Relaxed structures: Fm-3m Ag(110) on I-42d AgAlSe2(101)

6 cells of Ag(110) on 2 of AgAlSe2(101), with [1-10] along [010]; the film is strained by +3.5% and +1.3% in the plane and −1.4% along its normal. The learned potential PET-MAD placed the film on the substrate, for up to three pairs of terminations. DFT then relaxed up to 6 Å on each side of the interface, with the rest of the substrate held and the rest of the film rigid, and the same atoms of each slab alone.

The interface (Ag64Al16Se32), relaxed in r2SCAN+rVV10:
112
Lattice="5.9761 0 0 0 12.4091 0 0 0 44.8" pbc="T T F"
Se 1.581 0.528 6.971
Se 4.569 6.733 6.971
Se 1.657 4.367 7.795
Se 4.645 10.572 7.795
Al 2.615 2.254 8.08
Al 5.603 8.458 8.08
Al 3.016 6.144 8.631
Al 0.028 12.348 8.631
Se 4.627 1.885 9.219
Se 1.639 8.09 9.219
Ag 0.173 3.979 9.924
Ag 3.161 10.183 9.924
Se 4.255 5.691 10.651
Se 1.267 11.896 10.651
Ag 3 1.404 11.238
Ag 0.012 7.609 11.238
Se 1.494 3.408 12.141
Se 4.482 9.613 12.141
Al 2.988 5.214 12.605
Al 0 11.418 12.605
Se 4.7 0.92 13.259
Se 1.712 7.125 13.259
Al 0 2.831 13.914
Al 2.988 9.036 13.914
Se 4.482 4.637 14.378
Se 1.494 10.842 14.378
Ag 2.988 0.448 15.223
Ag 0 6.653 15.223
Se 1.276 2.359 15.878
Se 4.264 8.564 15.878
Ag 2.988 4.27 16.533
Ag 0 10.475 16.533
Se 4.482 0.082 17.378
Se 1.494 6.286 17.378
Al 0 1.887 17.842
Al 2.988 8.092 17.842
Se 4.7 3.798 18.497
Se 1.712 10.003 18.497
Al 0 5.709 19.151
Al 2.988 11.914 19.151
Se 1.494 1.311 19.615
Se 4.482 7.515 19.615
Ag 2.988 3.326 20.461
Ag 0 9.531 20.461
Se 1.276 5.237 21.116
Se 4.264 11.442 21.116
Ag 3.192 6.915 21.82
Ag 0.241 0.726 21.892
Se 1.643 8.993 22.413
Se 4.597 2.781 22.527
Al 2.97 10.888 23.026
Al 0.047 4.621 23.104
Se 4.673 6.46 23.903
Se 1.738 0.279 24.006
Al 0.088 8.417 24.117
Al 3.104 2.257 24.309
Se 4.844 10.438 24.446
Se 1.685 4.146 24.81
Se 1.332 7.88 26.049
Se 4.133 2.056 26.491
Ag 0.884 2.272 26.561
Ag 3.933 6.424 26.554
Ag 1.105 10.63 26.59
Ag 3.994 10.556 26.815
Ag 2.525 4.318 27.93
Ag 5.479 4.404 27.946
Ag 5.593 0.186 28.017
Ag 2.512 0.279 27.973
Ag 5.553 8.415 28.018
Ag 2.675 8.533 28.19
Ag 1.032 2.332 29.413
Ag 1.077 6.363 29.367
Ag 4.04 6.366 29.379
Ag 1.076 10.588 29.41
Ag 4.028 2.297 29.464
Ag 4.083 10.595 29.516
Ag 2.545 4.357 30.827
Ag 5.541 4.361 30.83
Ag 5.557 8.463 30.832
Ag 2.553 0.236 30.856
Ag 5.54 0.243 30.865
Ag 2.537 8.469 30.905
Ag 4.05 6.419 32.249
Ag 1.05 10.557 32.247
Ag 1.058 2.292 32.263
Ag 4.046 2.303 32.269
Ag 1.052 6.404 32.255
Ag 4.048 10.555 32.292
Ag 2.551 0.215 33.686
Ag 5.539 0.215 33.686
Ag 2.551 4.352 33.686
Ag 5.539 4.352 33.686
Ag 2.551 8.488 33.686
Ag 5.539 8.488 33.686
Ag 1.062 2.284 35.078
Ag 4.05 2.284 35.078
Ag 1.062 6.42 35.078
Ag 4.05 6.42 35.078
Ag 1.062 10.557 35.078
Ag 4.05 10.557 35.078
Ag 2.554 0.215 36.572
Ag 5.543 0.215 36.572
Ag 2.554 4.352 36.572
Ag 5.543 4.352 36.572
Ag 2.554 8.488 36.572
Ag 5.543 8.488 36.572
Ag 1.057 2.283 37.841
Ag 4.045 2.283 37.841
Ag 1.057 6.42 37.841
Ag 4.045 6.42 37.841
Ag 1.057 10.556 37.841
Ag 4.045 10.556 37.841

The strained slab of Fm-3m Ag(110) alone (Ag48), relaxed in r2SCAN+rVV10:
48
Lattice="5.9761 0 0 0 12.4091 0 0 0 23.04" pbc="T T F"
Ag 2.555 0.223 6.649
Ag 5.545 0.221 6.649
Ag 5.539 4.349 6.65
Ag 2.557 4.351 6.651
Ag 2.554 8.487 6.651
Ag 5.543 8.49 6.651
Ag 1.063 2.287 7.919
Ag 4.052 2.283 7.922
Ag 1.061 6.418 7.915
Ag 4.05 6.42 7.918
Ag 1.063 10.558 7.914
Ag 4.05 10.559 7.912
Ag 2.553 0.214 9.419
Ag 5.541 0.214 9.419
Ag 2.553 4.354 9.421
Ag 5.544 4.354 9.419
Ag 2.554 8.489 9.419
Ag 5.54 8.489 9.418
Ag 1.058 2.283 10.803
Ag 4.046 2.284 10.803
Ag 1.058 6.422 10.801
Ag 4.045 6.42 10.802
Ag 1.056 10.554 10.801
Ag 4.045 10.556 10.801
Ag 2.551 0.215 12.236
Ag 5.539 0.215 12.236
Ag 2.551 4.351 12.236
Ag 5.539 4.351 12.236
Ag 2.551 8.487 12.236
Ag 5.539 8.487 12.236
Ag 1.062 2.283 13.628
Ag 4.05 2.283 13.628
Ag 1.062 6.42 13.628
Ag 4.05 6.42 13.628
Ag 1.062 10.556 13.628
Ag 4.05 10.556 13.628
Ag 2.555 0.214 15.122
Ag 5.543 0.214 15.122
Ag 2.555 4.351 15.122
Ag 5.543 4.351 15.122
Ag 2.555 8.487 15.122
Ag 5.543 8.487 15.122
Ag 1.057 2.283 16.391
Ag 4.045 2.283 16.391
Ag 1.057 6.419 16.391
Ag 4.045 6.419 16.391
Ag 1.057 10.555 16.391
Ag 4.045 10.555 16.391

The interface (Ag64Al16Se32), relaxed in r2SCAN+rVV10:
112
Lattice="5.9761 0 0 0 12.4091 0 0 0 44.8" pbc="T T F"
Se 3.868 2.917 6.85
Se 0.88 9.122 6.85
Ag 5.735 1.438 7.446
Ag 2.747 7.642 7.446
Ag 5.642 4.197 8.223
Ag 2.654 10.402 8.223
Se 1.631 0.427 8.71
Se 4.619 6.631 8.71
Al 3.069 2.38 8.994
Al 0.081 8.584 8.994
Se 1.736 4.245 9.773
Se 4.724 10.45 9.773
Al 2.989 6.187 10.417
Al 0.001 12.392 10.417
Se 4.474 1.778 10.872
Se 1.486 7.982 10.872
Ag 0 3.775 11.718
Ag 2.988 9.979 11.718
Se 4.264 5.686 12.373
Se 1.276 11.89 12.373
Ag 2.988 1.392 13.027
Ag 0 7.597 13.027
Se 1.494 3.408 13.873
Se 4.482 9.613 13.873
Al 2.988 5.214 14.337
Al 0 11.418 14.337
Se 4.7 0.92 14.991
Se 1.712 7.125 14.991
Al 0 2.831 15.646
Al 2.988 9.036 15.646
Se 4.482 4.637 16.11
Se 1.494 10.842 16.11
Ag 2.988 0.448 16.955
Ag 0 6.653 16.955
Se 1.276 2.359 17.61
Se 4.264 8.564 17.61
Ag 2.988 4.27 18.265
Ag 0 10.475 18.265
Se 4.482 0.082 19.11
Se 1.494 6.286 19.11
Al 0 1.887 19.574
Al 2.988 8.092 19.574
Se 4.7 3.798 20.229
Se 1.712 10.003 20.229
Al 0 5.709 20.884
Al 2.988 11.914 20.884
Se 1.494 1.311 21.347
Se 4.482 7.515 21.347
Ag 2.907 3.371 22.131
Ag 0.01 9.53 22.22
Se 1.305 5.329 22.85
Se 4.302 11.473 22.797
Ag 0.016 0.998 23.541
Ag 3.275 7.003 23.66
Se 1.643 9.027 24.241
Se 4.436 2.993 24.25
Al 2.989 10.937 24.726
Al 0.011 4.736 24.753
Se 1.723 0.406 25.463
Se 4.851 6.622 25.742
Al 3.238 2.21 26.185
Al 0.244 8.668 26.157
Se 4.811 10.72 26.233
Se 1.367 3.778 26.481
Ag 4.732 1.02 28.049
Ag 4.832 5.286 28.143
Ag 1.76 0.895 28.153
Ag 1.954 5.507 28.219
Ag 1.791 9.164 28.197
Ag 4.728 9.249 28.346
Ag 0.339 3.114 29.412
Ag 3.362 3.103 29.364
Ag 0.321 7.267 29.599
Ag 3.28 11.343 29.565
Ag 0.312 11.374 29.558
Ag 3.364 7.267 29.694
Ag 4.838 1.043 30.917
Ag 1.824 1.077 30.922
Ag 4.829 5.112 30.934
Ag 1.842 5.136 30.965
Ag 1.84 9.332 31.019
Ag 4.818 9.327 31.07
Ag 3.333 3.09 32.339
Ag 0.346 3.091 32.361
Ag 0.341 7.207 32.398
Ag 0.351 11.397 32.403
Ag 3.331 11.426 32.396
Ag 3.329 7.215 32.452
Ag 1.841 1.032 33.81
Ag 4.83 1.032 33.81
Ag 1.841 5.169 33.81
Ag 4.83 5.169 33.81
Ag 1.841 9.305 33.81
Ag 4.83 9.305 33.81
Ag 0.352 3.101 35.202
Ag 3.341 3.101 35.202
Ag 0.352 7.237 35.202
Ag 3.341 7.237 35.202
Ag 0.352 11.374 35.202
Ag 3.341 11.374 35.202
Ag 1.845 1.032 36.695
Ag 4.833 1.032 36.695
Ag 1.845 5.169 36.695
Ag 4.833 5.169 36.695
Ag 1.845 9.305 36.695
Ag 4.833 9.305 36.695
Ag 0.347 3.1 37.964
Ag 3.336 3.1 37.964
Ag 0.347 7.237 37.964
Ag 3.336 7.237 37.964
Ag 0.347 11.373 37.964
Ag 3.336 11.373 37.964
